Relaxed point defects in SrZnO2 (P3121)

Each is one defect in a periodic cell, named by the atoms that it adds and removes. Nearby atoms may have rearranged, and its site needn't be the most stable one. Unless it was free, the lattice is the bulk crystal's, which may come from another functional.

One O vacancy (O35Sr18Zn18, charge +2), loosely relaxed in r2SCAN:
71
Lattice="8.5207 4.9194 0 0 9.8389 0 0 0 13.0345" pbc="T T T"
Sr 1.865 3.172 0.041
Sr 7.581 13.043 0.04
O 6.523 5.422 0.279
O 3.593 10.39 0.277
O 0.81 5.36 0.428
Zn 1.719 6.912 1.028
Zn 7.361 6.933 1.098
Zn 4.535 11.84 1.09
O 3.456 7.006 1.846
O 6.292 11.789 1.805
O 0.578 2.008 1.924
Sr 4.802 4.925 2.06
Sr 1.988 9.841 2.084
Sr 7.67 9.797 2.21
O 0.556 7.851 2.422
O 3.428 2.904 2.511
O 6.365 7.767 2.619
Zn 7.341 12.697 3.218
Zn 1.693 2.916 3.321
Zn 4.602 7.92 3.253
O 6.392 4.341 3.959
O 3.526 9.33 3.965
O 0.847 4.482 4.079
Sr 2.006 6.749 4.102
Sr 7.598 6.413 4.239
Sr 4.62 11.533 4.33
O 4.336 6.522 4.684
O 7.041 11.323 4.71
O 1.458 1.586 4.809
Zn 5.061 4.911 5.328
Zn 2.253 9.794 5.444
Zn 8.269 10.158 5.445
O 1.393 8.168 6.06
O 4.413 3.378 6.244
Sr 7.435 13.118 6.467
Sr 1.974 3.196 6.613
O 6.483 5.637 6.636
Sr 4.6 8.023 6.591
O 3.601 10.246 6.872
O 0.646 5.238 7.08
Zn 1.606 6.895 7.569
Zn 4.557 11.706 7.627
Zn 7.386 6.732 7.809
O 0.599 2.059 8.343
O 3.382 6.834 8.333
O 6.291 11.966 8.347
Sr 4.762 4.798 8.6
Sr 1.97 9.868 8.75
O 6.212 7.928 8.779
Sr 7.599 9.957 8.94
O 3.397 2.797 9.008
O 0.618 7.817 9.019
Zn 4.513 7.81 9.721
Zn 1.673 2.927 9.834
Zn 7.4 12.846 9.794
O 6.439 4.527 10.398
O 3.663 9.351 10.485
O 0.777 4.411 10.605
Sr 1.906 6.595 10.81
Sr 4.691 11.56 10.91
Sr 7.478 6.683 10.976
O 1.382 1.506 11.202
O 4.366 6.506 11.184
O 7.155 11.403 11.191
Zn 5.168 4.921 11.899
Zn 2.299 9.825 11.895
Zn 8.012 9.896 12.043
O 1.503 8.256 12.629
O 4.308 3.427 12.712
O 7.1 8.364 12.761
Sr 4.657 8.182 12.987

One O vacancy (O35Sr18Zn18, charge +1, atomic moments summing to 0.5 μB), loosely relaxed in r2SCAN:
71
Lattice="8.5207 4.9194 0 0 9.8389 0 0 0 13.0345" pbc="T T T"
Sr 1.839 3.179 0.016
Sr 4.66 8.169 0.002
Sr 7.588 13.037 0.042
O 6.511 5.388 0.295
O 3.593 10.376 0.293
O 0.769 5.37 0.428
Zn 1.697 6.901 1.08
Zn 7.359 6.906 1.083
Zn 4.531 11.846 1.075
O 3.444 6.96 1.844
O 6.29 11.808 1.809
O 0.584 2.009 1.891
Sr 4.805 4.917 2.08
Sr 2.002 9.84 2.13
Sr 7.636 9.78 2.223
O 3.448 2.888 2.521
O 0.581 7.856 2.469
O 6.293 7.736 2.562
Zn 7.348 12.725 3.231
Zn 1.7 2.925 3.293
Zn 4.532 7.837 3.287
O 6.419 4.403 3.944
O 3.595 9.356 3.979
O 0.771 4.411 4.084
Sr 7.601 6.513 4.261
Sr 1.827 6.659 4.279
Sr 4.699 11.536 4.34
O 4.221 6.484 4.732
O 7.15 11.349 4.692
O 1.484 1.566 4.754
Zn 5.101 4.922 5.339
Zn 2.305 9.819 5.437
Zn 7.961 9.791 5.484
O 1.424 8.264 6.149
O 4.398 3.382 6.219
Sr 1.939 3.251 6.542
Sr 7.482 13.059 6.473
Sr 4.66 8.08 6.555
O 6.494 5.576 6.684
O 0.68 5.349 6.943
O 3.629 10.28 6.881
Zn 1.65 6.898 7.586
Zn 4.551 11.768 7.626
Zn 7.401 6.874 7.666
O 0.619 2.078 8.302
O 3.43 6.88 8.334
O 6.297 11.962 8.363
Sr 4.818 4.849 8.597
Sr 1.959 9.862 8.708
Sr 7.656 9.959 8.844
O 6.262 7.906 8.871
O 3.423 2.863 9.017
O 0.637 7.796 9.052
Zn 4.527 7.836 9.739
Zn 1.678 2.927 9.799
Zn 7.407 12.834 9.803
O 6.447 4.51 10.426
O 3.642 9.37 10.474
O 0.783 4.412 10.592
Sr 1.917 6.598 10.84
Sr 7.476 6.687 10.9
Sr 4.695 11.571 10.876
O 1.388 1.509 11.185
O 4.371 6.52 11.209
O 7.148 11.401 11.202
Zn 5.168 4.92 11.907
Zn 2.297 9.825 11.901
Zn 7.991 9.878 12.019
O 4.279 3.419 12.69
O 1.508 8.252 12.654
O 7.103 8.329 12.731

One Sr vacancy (O36Sr17Zn18, charge -2), relaxed in r2SCAN:
71
Lattice="8.5207 4.9194 0 0 9.8389 0 0 0 13.0345" pbc="T T T"
O 3.774 10.445 0.038
Sr 1.912 3.138 0.099
Sr 4.663 8.212 0.051
Sr 7.575 13.005 0.142
O 0.925 5.382 0.224
O 6.542 5.386 0.384
Zn 1.743 7.01 1.02
Zn 7.34 6.988 1.026
Zn 4.499 11.807 1.118
O 3.463 6.899 1.828
O 0.44 2.474 1.923
O 6.22 11.776 1.92
Sr 4.828 4.928 2.174
Sr 7.866 9.844 2.175
O 0.442 7.37 2.422
O 6.222 7.909 2.422
O 3.464 2.947 2.513
Zn 4.502 7.878 3.223
Zn 1.745 2.835 3.322
Zn 7.343 12.696 3.315
O 6.541 4.453 3.966
O 0.929 4.459 4.126
Sr 1.914 6.707 4.24
Sr 7.577 6.675 4.194
O 3.781 9.239 4.305
Sr 4.669 11.468 4.286
O 4.333 6.381 4.629
O 1.431 1.603 4.834
O 7.075 11.372 4.8
Zn 5.208 4.883 5.41
Zn 2.272 9.841 5.405
Zn 8.028 9.835 5.43
O 4.342 3.329 6.145
O 1.417 8.273 6.146
O 7.11 8.264 6.076
Sr 4.66 8.13 6.447
Sr 1.888 3.272 6.539
Sr 7.524 13.007 6.569
O 6.472 5.351 6.892
O 0.704 5.391 6.962
O 3.55 10.308 6.959
Zn 7.364 6.924 7.517
Zn 1.674 6.911 7.589
Zn 4.505 11.814 7.623
O 0.573 2.05 8.345
O 3.431 6.895 8.335
O 6.251 11.886 8.41
Sr 4.843 4.922 8.693
Sr 1.9 9.842 8.691
Sr 7.576 9.845 8.69
O 3.432 2.944 9.041
O 0.576 7.793 9.03
O 6.249 7.8 8.959
Zn 4.506 7.87 9.749
Zn 1.674 2.938 9.781
Zn 7.365 12.759 9.853
O 0.707 4.452 10.417
O 3.549 9.365 10.429
O 6.479 4.489 10.492
Sr 1.893 6.573 10.833
Sr 7.525 6.678 10.8
Sr 4.66 11.551 10.924
O 1.419 1.569 11.221
O 4.347 6.507 11.224
O 7.109 11.41 11.288
Zn 8.03 9.845 11.948
Zn 5.212 4.96 11.972
Zn 2.263 9.842 11.975
O 1.429 8.236 12.541
O 7.074 8.308 12.573
O 4.335 3.456 12.74

One Sr vacancy (O36Sr17Zn18, charge -1, atomic moments summing to 0.9 μB), relaxed in r2SCAN:
71
Lattice="8.5207 4.9194 0 0 9.8389 0 0 0 13.0345" pbc="T T T"
Sr 4.673 8.207 0.039
O 3.798 10.446 0.041
Sr 1.893 3.143 0.098
Sr 7.564 13.031 0.101
O 0.928 5.389 0.232
O 6.515 5.394 0.391
Zn 1.729 7.011 1.017
Zn 7.341 6.975 1.024
Zn 4.492 11.821 1.114
O 0.421 2.468 1.936
O 3.43 6.918 1.853
O 6.224 11.779 1.902
Sr 4.817 4.928 2.177
Sr 7.861 9.826 2.171
O 0.416 7.357 2.413
O 6.197 7.89 2.411
O 3.461 2.935 2.514
Zn 4.492 7.877 3.229
Zn 1.74 2.832 3.323
Zn 7.331 12.702 3.304
O 6.514 4.433 3.958
O 0.927 4.455 4.11
Sr 7.57 6.654 4.215
Sr 1.908 6.691 4.258
O 3.785 9.237 4.304
Sr 4.663 11.478 4.312
O 4.344 6.386 4.622
O 1.44 1.6 4.825
O 7.088 11.371 4.772
Zn 5.201 4.882 5.418
Zn 2.274 9.843 5.407
Zn 8.031 9.833 5.423
O 4.34 3.334 6.149
O 1.436 8.271 6.141
O 7.114 8.269 6.075
Sr 4.665 8.132 6.471
Sr 1.885 3.265 6.557
Sr 7.534 12.997 6.577
O 0.706 5.401 6.944
O 6.486 5.355 6.873
O 3.552 10.318 6.945
Zn 7.365 6.927 7.518
Zn 1.679 6.909 7.59
Zn 4.504 11.817 7.626
O 3.429 6.89 8.344
O 0.566 2.047 8.361
O 6.249 11.886 8.412
Sr 4.858 4.923 8.691
Sr 1.91 9.845 8.687
Sr 7.58 9.845 8.691
O 3.433 2.952 9.038
O 0.574 7.797 9.019
O 6.245 7.797 8.956
Zn 1.68 2.94 9.783
Zn 4.506 7.871 9.75
Zn 7.368 12.76 9.846
O 0.711 4.447 10.429
O 3.548 9.362 10.438
O 6.487 4.483 10.512
Sr 1.895 6.579 10.813
Sr 7.536 6.685 10.788
Sr 4.671 11.551 10.902
O 1.438 1.571 11.233
O 4.347 6.511 11.229
O 7.12 11.409 11.287
Zn 8.034 9.849 11.949
Zn 5.201 4.962 11.967
Zn 2.279 9.849 11.974
O 1.454 8.247 12.559
O 7.094 8.307 12.591
O 4.335 3.454 12.751

One Zn vacancy (O36Sr18Zn17, charge -1, atomic moments summing to 0.9 μB), relaxed in r2SCAN:
71
Lattice="8.5207 4.9194 0 0 9.8389 0 0 0 13.0345" pbc="T T T"
Sr 1.891 3.272 0.01
O 6.514 5.389 0.326
O 0.74 5.436 0.352
O 3.565 10.315 0.387
Zn 7.412 6.896 1.064
Zn 1.667 6.968 1.09
Zn 4.516 11.803 1.134
O 3.471 6.847 1.735
O 6.328 11.86 1.732
O 0.644 2.147 1.809
Sr 7.58 9.791 2.13
Sr 4.897 4.887 2.21
Sr 1.973 9.949 2.427
O 6.352 7.69 2.531
O 0.588 7.876 2.514
O 3.478 2.895 2.563
Zn 4.566 7.771 3.152
Zn 1.698 3.08 3.252
Zn 7.299 12.672 3.259
O 6.563 4.433 4.032
O 0.721 4.548 3.956
O 3.7 9.205 3.97
Sr 1.886 6.716 4.285
Sr 7.583 6.628 4.398
O 1.56 1.678 4.591
O 4.28 6.343 4.572
Sr 4.405 11.418 4.602
O 6.994 11.359 4.722
Zn 5.207 4.917 5.435
Zn 7.928 9.841 5.433
O 7.003 8.315 6.142
O 4.274 3.492 6.294
O 1.571 8.152 6.268
Sr 4.408 8.259 6.26
Sr 7.59 13.055 6.454
Sr 1.877 3.115 6.571
O 6.556 5.403 6.842
O 0.719 5.298 6.908
O 3.696 10.467 6.899
Zn 1.701 6.759 7.613
Zn 7.296 7.004 7.605
Zn 4.566 11.902 7.712
O 3.475 6.95 8.304
O 6.359 11.986 8.312
O 0.584 1.962 8.352
Sr 1.972 9.734 8.448
Sr 4.89 4.951 8.655
Sr 7.582 9.891 8.741
O 3.474 2.983 9.132
O 0.646 7.689 9.054
O 6.327 7.82 9.13
Zn 4.519 7.88 9.734
Zn 1.669 2.874 9.771
Zn 7.408 12.779 9.788
O 0.749 4.405 10.513
O 6.508 4.442 10.533
O 3.559 9.361 10.476
Sr 1.899 6.57 10.849
Sr 7.555 6.635 10.894
Sr 4.63 11.547 10.911
O 4.327 6.456 11.175
O 7.072 11.342 11.166
O 1.458 1.604 11.296
Zn 5.169 4.918 11.95
Zn 7.976 9.839 11.947
Zn 2.248 9.839 11.952
O 1.457 8.231 12.594
O 4.32 3.383 12.722
O 7.077 8.327 12.717
Sr 4.633 8.128 12.995
Sr 7.555 13.035 12.997

One interstitial O atom (O37Sr18Zn18, charge -2), loosely relaxed in r2SCAN:
73
Lattice="8.5207 4.9194 0 0 9.8389 0 0 0 13.0345" pbc="T T T"
Sr 1.98 3.439 0.012
O 3.245 5.63 0.018
Sr 4.559 7.917 0.015
O 6.387 5.348 0.41
O 3.62 10.164 0.412
O 0.421 5.404 0.581
Zn 1.76 6.748 0.997
Zn 7.383 6.878 1.026
Zn 4.491 11.767 1.023
O 0.599 1.939 1.822
O 6.171 11.816 1.939
Sr 4.622 5.119 2.157
O 3.236 7.314 2.189
Sr 2.034 9.713 2.228
O 3.379 2.99 2.369
Sr 7.487 9.812 2.352
O 6.267 7.654 2.544
O 0.517 7.856 2.507
Zn 1.642 2.911 3.195
Zn 7.327 12.808 3.243
Zn 4.604 7.942 3.426
O 0.837 4.45 4.01
O 6.291 4.366 4.034
O 3.824 9.502 4.207
Sr 4.705 11.762 4.208
Sr 7.584 6.461 4.265
Sr 1.831 6.689 4.274
O 1.508 1.542 4.677
O 7.114 11.344 4.697
O 4.264 6.515 4.819
Zn 8.015 9.822 5.445
Zn 5.12 4.979 5.544
Zn 2.364 9.882 5.516
O 7.191 8.179 5.969
O 1.388 8.329 6.128
O 4.272 3.368 6.177
Sr 1.842 3.203 6.516
Sr 4.771 8.272 6.53
Sr 7.494 12.976 6.524
O 0.777 5.395 6.882
O 6.526 5.362 6.934
O 3.477 10.316 7.105
Zn 1.757 6.929 7.528
Zn 7.376 6.985 7.547
Zn 4.486 11.857 7.617
O 3.524 6.94 8.238
O 6.266 11.831 8.349
O 0.592 2.092 8.365
Sr 4.889 4.923 8.8
Sr 1.793 9.807 8.812
O 6.325 8.047 8.869
Sr 7.833 9.948 8.853
O 0.64 7.632 9.033
O 3.446 2.949 9.068
Zn 4.576 7.952 9.636
Zn 7.422 12.739 9.801
Zn 1.696 2.891 9.854
O 3.49 9.238 10.53
O 6.569 4.369 10.566
O 0.896 4.423 10.696
Sr 4.746 11.374 10.716
O 4.712 6.449 10.872
Sr 2.109 6.567 10.917
Sr 7.39 6.619 10.853
O 7.138 11.244 11.111
O 1.382 1.486 11.218
Zn 2.246 9.833 12.038
Zn 7.94 9.78 12.045
Zn 4.938 4.905 12.074
O 4.483 3.067 12.484
O 1.408 8.212 12.654
O 6.974 8.23 12.653
Sr 7.45 12.953 13.027

One interstitial O atom (O37Sr18Zn18, charge -1, atomic moments summing to 0.9 μB), loosely relaxed in r2SCAN:
73
Lattice="8.5207 4.9194 0 0 9.8389 0 0 0 13.0345" pbc="T T T"
Sr 1.944 3.366 0.009
O 3.259 5.651 0.015
Sr 4.589 7.961 0.013
Sr 7.476 12.971 0.006
O 6.384 5.36 0.388
O 3.623 10.205 0.4
O 0.502 5.39 0.557
Zn 1.744 6.759 1.044
Zn 7.389 6.872 1.029
Zn 4.5 11.792 1.036
O 0.603 1.948 1.827
O 6.197 11.822 1.908
O 3.255 7.26 2.145
Sr 4.687 5.095 2.182
Sr 2.028 9.732 2.217
Sr 7.505 9.807 2.322
O 3.4 2.998 2.384
O 6.259 7.663 2.526
O 0.536 7.803 2.475
Zn 1.666 2.912 3.207
Zn 7.341 12.789 3.244
Zn 4.605 7.936 3.413
O 0.819 4.435 4.011
O 6.342 4.374 4.03
O 3.775 9.473 4.158
Sr 4.702 11.726 4.219
Sr 7.584 6.498 4.279
Sr 1.828 6.662 4.301
O 1.508 1.544 4.679
O 7.119 11.344 4.684
O 4.269 6.494 4.778
Zn 8.002 9.821 5.449
Zn 5.132 4.964 5.521
Zn 2.351 9.874 5.507
O 7.164 8.196 6.003
O 1.395 8.316 6.126
O 4.282 3.363 6.175
Sr 1.844 3.206 6.523
Sr 4.746 8.228 6.529
Sr 7.496 12.978 6.529
O 0.768 5.397 6.887
O 6.505 5.364 6.932
O 3.507 10.303 7.065
Zn 1.733 6.933 7.542
Zn 7.372 6.971 7.553
Zn 4.495 11.843 7.615
O 3.493 6.94 8.28
O 0.585 2.088 8.371
O 6.262 11.839 8.373
Sr 4.858 4.913 8.768
Sr 1.828 9.826 8.792
Sr 7.802 9.933 8.84
O 6.319 7.997 8.911
O 0.617 7.684 9.035
O 3.439 2.927 9.064
Zn 4.568 7.953 9.648
Zn 1.688 2.905 9.845
Zn 7.398 12.749 9.813
O 3.504 9.242 10.545
O 6.496 4.364 10.599
O 0.893 4.441 10.678
Sr 4.733 11.397 10.748
O 4.656 6.446 10.917
Sr 2.061 6.606 10.886
Sr 7.413 6.624 10.856
O 7.136 11.273 11.148
O 1.385 1.492 11.219
Zn 4.974 4.898 12.028
Zn 2.245 9.835 12.035
Zn 7.959 9.793 12.027
O 4.426 3.133 12.508
O 1.437 8.21 12.68
O 7.014 8.247 12.663

One interstitial Sr atom (O36Sr19Zn18, charge +2), loosely relaxed in r2SCAN:
73
Lattice="8.5207 4.9194 0 0 9.8389 0 0 0 13.0345" pbc="T T T"
Sr 1.904 3.313 0.01
Sr 4.572 7.975 0.033
Sr 7.122 12.483 0.022
O 3.511 10.156 0.416
O 0.565 5.432 0.464
O 6.288 5.368 0.676
Zn 1.548 7.031 0.967
Zn 4.399 11.717 1.076
Zn 7.145 7.057 1.233
O 0.535 1.945 1.688
O 3.214 7.021 1.957
O 0.344 8.256 2.04
O 6.094 11.691 2.004
O 3.307 2.784 2.444
Sr 4.581 4.9 2.375
Sr 7.597 9.817 2.388
Sr 2.156 9.906 2.473
O 6.221 7.846 2.689
Zn 1.565 2.864 3.238
Zn 7.346 12.87 3.157
Zn 4.453 7.815 3.365
O 0.845 4.411 4.035
O 6.286 4.321 4.063
O 3.756 9.384 4.194
Sr 1.751 6.648 4.298
Sr 4.829 11.608 4.311
Sr 7.453 6.474 4.392
O 1.383 1.439 4.639
O 7.385 11.437 4.579
O 4.153 6.386 4.711
Zn 7.987 9.815 5.443
Zn 5.044 4.914 5.538
Zn 2.355 9.885 5.54
O 7.082 8.257 6.029
O 4.224 3.313 6.144
O 1.451 8.294 6.168
Sr 1.808 3.187 6.516
Sr 4.658 8.125 6.536
Sr 7.524 13.044 6.532
O 0.705 5.345 6.907
O 6.45 5.41 6.87
O 3.566 10.298 7.028
Zn 1.709 6.841 7.516
Zn 7.353 6.995 7.514
Zn 4.463 11.864 7.607
O 0.53 1.964 8.406
O 3.42 6.798 8.36
O 6.177 12.127 8.474
Sr 1.837 9.728 8.661
Sr 7.593 10.003 8.748
Sr 4.888 4.872 8.755
O 6.213 7.947 8.86
O 3.38 2.99 9.027
O 0.563 7.635 8.976
Zn 4.508 7.786 9.704
Zn 1.675 2.833 9.806
Zn 7.449 12.822 9.901
O 3.67 9.365 10.327
O 0.701 4.271 10.615
Sr 7.479 6.876 10.599
Sr 4.688 11.523 10.648
Sr 1.912 6.431 10.674
O 6.91 4.478 10.961
O 4.411 6.344 11.128
O 7.064 11.171 11.068
O 1.403 1.456 11.343
Zn 2.54 9.739 11.796
Zn 7.922 9.718 12.01
Zn 5.269 4.9 12.07
O 1.517 8.149 12.359
O 4.445 3.21 12.611
O 6.986 8.17 12.656
Sr 0.105 0.188 13.032

One interstitial Zn atom (O36Sr18Zn19, charge +2), loosely relaxed in r2SCAN:
73
Lattice="8.5207 4.9194 0 0 9.8389 0 0 0 13.0345" pbc="T T T"
Zn 0.344 0.567 0.003
Sr 2.005 3.445 0.009
Sr 4.74 8.195 0.004
Sr 7.381 12.745 0.019
O 6.874 5.366 0.209
O 0.677 5.586 0.382
O 3.68 10.314 0.414
Zn 7.337 7.105 1.103
Zn 4.514 11.856 1.118
Zn 1.674 7.009 1.176
O 0.704 1.849 1.543
O 3.496 6.994 1.749
O 6.233 11.895 1.971
Sr 4.912 4.957 2.133
Sr 7.602 9.911 2.316
O 3.403 3.036 2.417
Sr 2.141 9.794 2.358
O 6.316 7.77 2.554
O 0.703 7.811 2.675
Zn 1.684 2.886 3.21
Zn 4.521 7.82 3.28
Zn 7.448 12.809 3.323
O 0.723 4.326 3.976
O 6.411 4.408 4.006
O 3.818 9.406 4.072
Sr 4.753 11.668 4.321
Sr 7.523 6.584 4.419
Sr 1.854 6.502 4.47
O 1.473 1.448 4.553
O 4.29 6.469 4.692
O 7.186 11.38 4.718
Zn 5.121 4.931 5.442
Zn 2.373 9.807 5.413
Zn 7.989 9.824 5.47
O 4.238 3.415 6.215
O 1.473 8.305 6.19
O 7.192 8.259 6.164
Sr 1.801 3.09 6.528
Sr 4.741 8.183 6.52
Sr 7.554 13.073 6.529
O 0.87 5.361 6.835
O 6.47 5.429 6.847
O 3.575 10.339 6.882
Zn 1.736 6.894 7.594
Zn 7.328 6.952 7.633
Zn 4.531 11.809 7.581
O 6.277 11.9 8.346
O 3.478 6.949 8.358
O 0.536 1.984 8.494
Sr 4.719 4.846 8.567
Sr 1.967 9.798 8.635
Sr 7.75 9.941 8.721
O 0.641 7.745 9.036
O 6.258 8 8.976
O 3.393 2.778 9.067
Zn 7.406 12.853 9.73
Zn 1.669 2.884 9.846
Zn 4.532 7.821 9.771
O 6.427 4.51 10.353
O 3.612 9.361 10.496
O 0.94 4.454 10.63
Sr 7.426 6.743 10.695
Sr 4.818 11.544 10.727
Sr 1.859 6.72 10.918
O 7.221 11.35 11.084
O 4.336 6.512 11.3
O 1.274 1.517 11.497
Zn 5.26 4.934 11.864
Zn 8.032 9.831 11.934
Zn 2.518 9.896 11.944
O 7.11 8.342 12.648
O 4.525 3.368 12.673
O 1.24 8.62 12.831

One interstitial Zn atom (O36Sr18Zn19, charge +1, atomic moments summing to 0.5 μB), relaxed in r2SCAN:
73
Lattice="8.5207 4.9194 0 0 9.8389 0 0 0 13.0345" pbc="T T T"
Zn 0.336 0.55 0.006
Sr 2.001 3.442 0.008
Sr 4.729 8.167 0.006
Sr 7.372 12.738 0.014
O 6.822 5.352 0.23
O 0.657 5.564 0.394
O 3.676 10.283 0.434
Zn 7.344 7.1 1.093
Zn 4.518 11.839 1.114
Zn 1.684 6.996 1.165
O 0.715 1.871 1.569
O 3.505 6.972 1.779
O 6.241 11.901 1.982
Sr 4.923 4.944 2.132
Sr 7.613 9.914 2.328
O 3.423 3.023 2.433
Sr 2.132 9.791 2.362
O 6.338 7.784 2.564
O 0.728 7.789 2.692
Zn 1.678 2.889 3.197
Zn 4.538 7.83 3.28
Zn 7.466 12.818 3.319
O 0.743 4.336 4.003
O 6.419 4.408 4.018
O 3.818 9.408 4.087
Sr 4.761 11.669 4.31
Sr 7.534 6.579 4.407
Sr 1.878 6.496 4.468
O 1.477 1.458 4.568
O 4.31 6.491 4.714
O 7.187 11.386 4.722
Zn 5.126 4.938 5.447
Zn 2.368 9.811 5.42
Zn 7.991 9.83 5.476
O 4.234 3.416 6.197
O 1.473 8.296 6.183
O 7.196 8.253 6.153
Sr 1.806 3.102 6.527
Sr 4.754 8.21 6.523
Sr 7.561 13.078 6.527
O 0.863 5.359 6.85
O 6.469 5.419 6.86
O 3.566 10.347 6.893
Zn 1.736 6.894 7.594
Zn 7.335 6.949 7.626
Zn 4.533 11.825 7.571
O 3.487 6.97 8.334
O 6.282 11.905 8.334
O 0.544 1.994 8.481
Sr 4.707 4.865 8.576
Sr 1.954 9.803 8.645
Sr 7.745 9.948 8.736
O 3.395 2.802 9.043
O 0.634 7.75 9.025
O 6.263 8 8.962
Zn 7.399 12.867 9.73
Zn 4.534 7.835 9.766
Zn 1.676 2.886 9.856
O 6.401 4.514 10.349
O 3.606 9.376 10.484
O 0.92 4.466 10.615
Sr 7.434 6.731 10.688
Sr 4.807 11.548 10.715
Sr 1.842 6.721 10.914
O 7.213 11.354 11.07
O 4.313 6.509 11.267
O 1.288 1.539 11.477
Zn 5.245 4.941 11.884
Zn 8.013 9.827 11.937
Zn 2.504 9.894 11.951
O 7.089 8.32 12.62
O 4.513 3.338 12.657
O 1.251 8.566 12.814

O in place of one Sr atom (O37Sr17Zn18, charge -2), loosely relaxed in r2SCAN:
72
Lattice="8.5207 4.9194 0 0 9.8389 0 0 0 13.0345" pbc="T T T"
Sr 4.558 8.086 0.043
O 4.716 10.43 0.036
Sr 1.792 3.024 0.116
Sr 7.608 13.015 0.17
O 0.838 5.288 0.294
O 3.247 10.307 0.429
O 6.425 5.338 0.48
Zn 1.715 6.889 1.046
Zn 7.265 6.965 1.074
Zn 4.582 12.106 1.072
O 3.414 6.879 1.903
O 0.383 2.375 1.979
O 6.218 11.951 2.014
Sr 7.744 9.862 2.205
Sr 4.864 5.018 2.397
O 0.44 7.387 2.432
O 3.44 3.056 2.479
O 6.185 7.85 2.504
Zn 1.734 2.873 3.299
Zn 4.449 7.911 3.259
Zn 7.391 12.762 3.386
O 0.858 4.456 4.102
O 6.617 4.483 4.151
Sr 7.657 6.698 4.226
Sr 4.652 11.513 4.221
Sr 1.868 6.694 4.26
O 3.81 9.272 4.362
O 4.285 6.358 4.677
O 1.527 1.639 4.84
O 7.057 11.364 4.808
Zn 7.996 9.829 5.446
Zn 5.198 4.916 5.524
Zn 2.295 9.854 5.458
O 4.343 3.296 6.134
O 7.086 8.258 6.096
O 1.371 8.298 6.16
Sr 4.648 8.116 6.492
Sr 1.883 3.271 6.577
Sr 7.462 13.005 6.591
O 6.415 5.345 7.03
O 0.697 5.389 6.957
O 3.532 10.259 7.059
Zn 7.329 6.943 7.546
Zn 1.661 6.919 7.571
Zn 4.474 11.812 7.616
O 0.544 2.028 8.336
O 3.395 6.869 8.36
O 6.189 11.888 8.486
Sr 1.84 9.816 8.727
Sr 7.578 9.866 8.699
Sr 4.82 4.915 8.808
O 3.359 2.962 9.015
O 0.558 7.738 9.04
O 6.188 7.872 8.954
Zn 1.625 2.881 9.801
Zn 4.448 7.868 9.761
Zn 7.38 12.76 9.898
O 0.61 4.348 10.471
O 3.516 9.36 10.493
O 6.495 4.466 10.579
Sr 1.845 6.452 10.812
Sr 7.444 6.71 10.775
Sr 4.688 11.526 10.825
O 1.32 1.458 11.184
O 4.328 6.435 11.175
O 7.126 11.404 11.317
Zn 2.138 9.72 11.901
Zn 5.171 4.915 12.032
Zn 7.939 9.804 12.002
O 1.43 8.076 12.517
O 4.141 3.4 12.558
O 7.017 8.231 12.607

O in place of one Sr atom (O37Sr17Zn18, charge -1, atomic moments summing to 0.9 μB), loosely relaxed in r2SCAN:
72
Lattice="8.5207 4.9194 0 0 9.8389 0 0 0 13.0345" pbc="T T T"
Sr 1.762 3.082 0.063
Sr 4.603 8.04 0.074
O 4.712 10.452 0.08
Sr 7.601 13.038 0.127
O 0.83 5.328 0.275
O 6.385 5.327 0.498
O 3.293 10.265 0.454
Zn 1.692 6.908 1.04
Zn 7.302 6.91 1.062
Zn 4.559 12.116 1.099
O 3.362 6.912 1.931
O 0.401 2.412 1.961
O 6.211 11.91 1.981
Sr 7.765 9.806 2.193
Sr 4.832 5.06 2.418
O 0.363 7.368 2.401
O 3.477 3.032 2.501
O 6.171 7.806 2.468
Zn 1.744 2.871 3.298
Zn 4.461 7.925 3.274
Zn 7.35 12.748 3.38
O 0.877 4.465 4.088
O 6.585 4.461 4.126
Sr 7.644 6.679 4.233
Sr 1.865 6.704 4.264
Sr 4.636 11.494 4.298
O 3.792 9.262 4.376
O 4.287 6.365 4.671
O 1.523 1.648 4.824
O 7.063 11.367 4.799
Zn 8.009 9.83 5.441
Zn 5.188 4.921 5.531
Zn 2.262 9.854 5.452
O 4.343 3.306 6.149
O 7.104 8.257 6.09
O 1.364 8.297 6.162
Sr 4.655 8.125 6.503
Sr 1.89 3.276 6.585
Sr 7.464 13.007 6.606
O 6.425 5.345 7.011
O 0.695 5.394 6.955
O 3.533 10.288 7.018
Zn 7.337 6.936 7.54
Zn 1.66 6.917 7.577
Zn 4.481 11.817 7.624
O 0.544 2.02 8.354
O 3.389 6.902 8.378
O 6.198 11.87 8.482
Sr 1.872 9.814 8.701
Sr 7.569 9.851 8.696
Sr 4.817 4.939 8.801
O 3.376 2.972 9.014
O 0.559 7.753 9.043
O 6.196 7.847 8.96
Zn 1.644 2.891 9.785
Zn 4.461 7.872 9.778
Zn 7.372 12.757 9.88
O 0.621 4.342 10.478
O 3.546 9.372 10.518
O 6.481 4.448 10.596
Sr 1.833 6.455 10.809
Sr 7.472 6.683 10.757
Sr 4.7 11.543 10.792
O 1.362 1.48 11.197
O 4.303 6.433 11.194
O 7.121 11.406 11.319
Zn 2.145 9.731 11.88
Zn 5.156 4.911 12.027
Zn 7.928 9.801 11.987
O 1.44 8.119 12.532
O 4.15 3.376 12.588
O 7.051 8.211 12.61
